Relaxed structures: P-3m1 Nd2O2S(0001) on P63/mmc InGaO3(0001)

3 cells of Nd2O2S(0001) on 4 of InGaO3(0001), with [01-10] along [11-20]; the film is strained by −3.1% and −3.1% in the plane and +3.0% along its normal. The learned potential PET-MAD placed the film on the substrate, for up to three pairs of terminations. DFT then relaxed up to 6 Å on each side of the interface, with the rest of the substrate held and the rest of the film rigid, and the same atoms of each slab alone.

The interface (12 Ga, 12 In, 18 Nd, 54 O and 9 S atoms), relaxed in r2SCAN+rVV10:
105
Lattice="-6.643 0 0 3.3215 -5.753 0 0 0 53.76" pbc="T T F"
O -2.057 -3.109 6.739
O -3.718 -0.233 6.739
Ga -1.288 -4.582 7.439
Ga -2.949 -1.706 7.439
O -1.617 -4.769 9.221
O -3.278 -1.892 9.221
O 1.619 -4.818 9.303
O -0.042 -1.941 9.303
In 1.618 -2.9 10.259
In -0.043 -0.024 10.259
In 0.03 -5.734 10.415
In -1.631 -2.858 10.415
O -3.312 -3.828 11.346
O -4.972 -0.952 11.346
O -0.011 -3.84 11.422
O -1.672 -0.963 11.422
Ga -3.322 -3.835 13.34
Ga 0 -3.835 13.34
O -1.661 -2.877 13.34
O 1.661 -2.877 13.34
Ga -4.982 -0.959 13.34
Ga -1.661 -0.959 13.34
O -3.322 0 13.34
O 0 0 13.34
O -3.322 -3.835 15.295
O 0 -3.835 15.295
O -4.982 -0.959 15.295
O -1.661 -0.959 15.295
In -1.661 -2.877 16.346
In 1.661 -2.877 16.346
In -3.322 0 16.346
In 0 0 16.346
O -1.661 -4.794 17.398
O 1.661 -4.794 17.398
O -3.322 -1.918 17.398
O 0 -1.918 17.398
Ga -1.661 -4.794 19.353
Ga 1.661 -4.794 19.353
O -1.661 -2.877 19.353
O 1.661 -2.877 19.353
Ga -3.322 -1.918 19.353
Ga 0 -1.918 19.353
O -3.322 0 19.353
O 0 0 19.353
O 1.604 -4.765 21.315
O -3.335 -1.954 21.294
O -0.001 -1.938 21.255
O -1.593 -4.777 21.365
In 1.661 -2.884 22.288
In -0.036 -0.036 22.292
In -1.642 -2.829 22.406
In -3.357 -0.063 22.426
O -1.71 -0.913 23.32
O -3.247 -3.927 23.407
O -5.074 -1.013 23.403
O 0.026 -3.349 23.719
Ga 0.624 -1.945 24.939
Ga -3.471 -4.259 25.213
O -4.465 -2.761 25.529
O -0.135 -0.325 25.482
O -2.883 -4.124 27.048
O 0.163 -2.369 27.043
O -3.032 -0.341 27.214
Nd -0.828 -0.405 27.732
Nd -4.147 -2.245 27.758
Nd -0.764 -4.234 27.909
S 1.443 -4.194 29.754
S -1.924 -2.294 29.759
S -5.283 -0.388 29.754
Nd -3.029 -4.213 31.711
Nd 0.29 -2.297 31.71
Nd -3.028 -0.381 31.706
O -0.816 -4.215 32.369
O -4.138 -2.297 32.369
O -0.816 -0.38 32.369
O -3.032 -4.215 34.135
O 0.29 -2.297 34.135
O -3.032 -0.38 34.135
Nd -0.816 -4.214 34.797
Nd -4.138 -2.297 34.797
Nd -0.816 -0.379 34.797
S 1.4 -4.215 36.759
S -1.922 -2.297 36.759
S -5.243 -0.38 36.759
Nd -3.029 -4.215 38.721
Nd 0.292 -2.297 38.721
Nd -3.029 -0.379 38.721
O -0.816 -4.215 39.383
O -4.138 -2.297 39.383
O -0.816 -0.38 39.383
O -3.032 -4.215 41.148
O 0.29 -2.297 41.148
O -3.032 -0.38 41.148
Nd -0.82 -4.215 41.866
Nd -4.141 -2.298 41.866
Nd -0.82 -0.38 41.866
S 1.397 -4.212 43.881
S -1.924 -2.294 43.881
S -5.246 -0.377 43.881
Nd -3.033 -4.213 45.906
Nd 0.288 -2.295 45.906
Nd -3.033 -0.378 45.906
O -0.819 -4.214 46.57
O -4.14 -2.296 46.57
O -0.819 -0.379 46.57

The strained slab of P-3m1 Nd2O2S(0001) alone (18 Nd, 18 O and 9 S atoms), relaxed in r2SCAN+rVV10:
45
Lattice="-6.643 0 0 3.3215 -5.753 0 0 0 33.6" pbc="T T F"
O -3.045 -4.249 7.184
O 0.277 -2.332 7.184
O -3.045 -0.414 7.184
Nd -0.831 -4.25 7.838
Nd -4.152 -2.332 7.838
Nd -0.831 -0.414 7.838
S 1.384 -4.249 9.796
S -1.938 -2.331 9.796
S -5.259 -0.414 9.796
Nd -3.045 -4.249 11.751
Nd 0.277 -2.331 11.751
Nd -3.045 -0.414 11.751
O -0.83 -4.249 12.412
O -4.152 -2.331 12.412
O -0.83 -0.414 12.412
O -3.046 -4.249 14.178
O 0.276 -2.331 14.178
O -3.046 -0.414 14.178
Nd -0.83 -4.248 14.84
Nd -4.152 -2.331 14.84
Nd -0.83 -0.413 14.84
S 1.386 -4.249 16.802
S -1.936 -2.331 16.802
S -5.257 -0.414 16.802
Nd -3.044 -4.249 18.764
Nd 0.278 -2.331 18.764
Nd -3.044 -0.413 18.764
O -0.83 -4.249 19.426
O -4.152 -2.331 19.426
O -0.83 -0.414 19.426
O -3.046 -4.249 21.191
O 0.276 -2.331 21.191
O -3.046 -0.414 21.191
Nd -0.834 -4.249 21.909
Nd -4.155 -2.332 21.909
Nd -0.834 -0.414 21.909
S 1.383 -4.246 23.924
S -1.939 -2.328 23.924
S -5.26 -0.411 23.924
Nd -3.047 -4.247 25.949
Nd 0.274 -2.329 25.949
Nd -3.047 -0.412 25.949
O -0.833 -4.248 26.613
O -4.154 -2.33 26.613
O -0.833 -0.413 26.613
